Relaxed surfaces of SrCaF4 (P4/mmm)

Miller indices refer to the conventional cell with roughly a = 4.0 Å, c = 5.6 Å. A slab's termination, or an adsorbate's site, needn't be the most stable one. Unless it was free, the lattice is the bulk crystal's, which may come from another functional.

A (101) slab (5 Ca, 20 F and 5 Sr atoms), relaxed in r2SCAN:
30
Lattice="3.9638 0 0 0 6.8977 0 0 0 30.0786" pbc="T T F"
F 0 0.122 7.778
F 1.982 3.352 7.751
Sr 0 4.628 8.503
Ca 1.982 1.168 8.619
F 0 2.286 9.367
F 1.982 5.82 9.394
F 1.982 1.118 10.959
F 0 4.696 10.982
Sr 0 2.348 11.801
Ca 1.982 5.782 11.784
F 1.982 3.559 12.644
F 0 6.88 12.563
F 1.982 5.747 14.188
F 0 2.417 14.271
Sr 0 0.064 15.039
Ca 1.982 3.513 15.039
F 0 4.609 15.807
F 1.982 1.279 15.891
F 1.982 3.467 17.435
F 0 0.146 17.516
Ca 1.982 1.245 18.294
Sr 0 4.678 18.277
F 0 2.331 19.096
F 1.982 5.909 19.12
F 1.982 1.207 20.685
F 0 4.741 20.712
Ca 1.982 5.858 21.46
Sr 0 2.399 21.576
F 0 0.007 22.3
F 1.982 3.674 22.328

A (100) slab (8 Ca, 32 F and 8 Sr atoms), relaxed in r2SCAN:
48
Lattice="3.9638 0 0 0 11.2902 0 0 0 31.255" pbc="T T F"
F 1.982 4.19 7.807
F 1.982 7.1 7.807
Sr 0 5.645 7.872
F 0 1.647 9.593
F 0 9.644 9.593
Ca 1.982 2.88 9.771
F 0 4.249 9.786
F 0 7.041 9.786
Ca 1.982 8.41 9.771
Sr 0 0 11.457
F 1.982 1.478 11.615
F 1.982 9.812 11.615
F 1.982 4.166 11.734
F 1.982 7.124 11.734
Sr 0 5.645 11.795
F 0 1.46 13.558
F 0 9.83 13.558
Ca 1.982 2.783 13.654
F 0 4.14 13.723
F 0 7.15 13.723
Ca 1.982 8.507 13.654
Sr 0 0 15.549
F 1.982 1.48 15.588
F 1.982 9.811 15.588
F 1.982 4.166 15.667
Sr 0 5.645 15.706
F 1.982 7.125 15.667
F 0 1.505 17.532
F 0 9.786 17.532
Ca 1.982 2.862 17.601
Ca 1.982 8.429 17.601
F 0 4.185 17.697
F 0 7.105 17.697
Sr 0 0 19.46
F 1.982 1.479 19.521
F 1.982 9.811 19.521
F 1.982 4.167 19.64
F 1.982 7.123 19.64
Sr 0 5.645 19.798
F 0 1.396 21.469
Ca 1.982 2.765 21.484
Ca 1.982 8.525 21.484
F 0 9.895 21.469
F 0 3.999 21.662
F 0 7.292 21.662
Sr 0 0 23.383
F 1.982 1.455 23.448
F 1.982 9.835 23.448

A (201) slab (6 Ca, 24 F and 6 Sr atoms), relaxed in r2SCAN with the first 14 atoms held:
36
Lattice="3.9638 0 0 0 11.9658 0 0 0 26.6199" pbc="T T F"
F 1.982 5.411 11.44
F 0 11.394 11.44
Ca 1.982 0.694 11.884
F 0 1.959 12.328
F 1.982 7.942 12.328
Sr 0 9.34 12.819
F 0 4.755 13.31
F 1.982 10.738 13.31
Ca 1.982 6.02 13.754
F 1.982 1.302 14.198
F 0 7.285 14.198
Sr 0 2.7 14.689
F 1.982 4.098 15.18
F 0 10.081 15.18
F 0 0.612 7.664
Ca 1.982 1.84 8.332
F 0 3.073 8.538
F 1.982 9.179 8.64
Sr 0 10.564 9.061
F 1.982 0.002 9.605
F 0 6.181 9.566
Ca 1.982 7.342 10.087
F 1.982 2.594 10.46
F 0 8.627 10.51
Sr 0 4.067 10.842
Ca 1.982 11.319 15.696
F 1.982 6.626 16.042
F 0 0.666 16.107
Sr 0 8.021 16.569
F 0 3.478 17.001
F 1.982 9.356 16.981
Ca 1.982 4.76 17.419
F 1.982 0.216 17.986
F 0 5.962 17.967
Sr 0 1.531 18.361
F 1.982 2.949 18.887
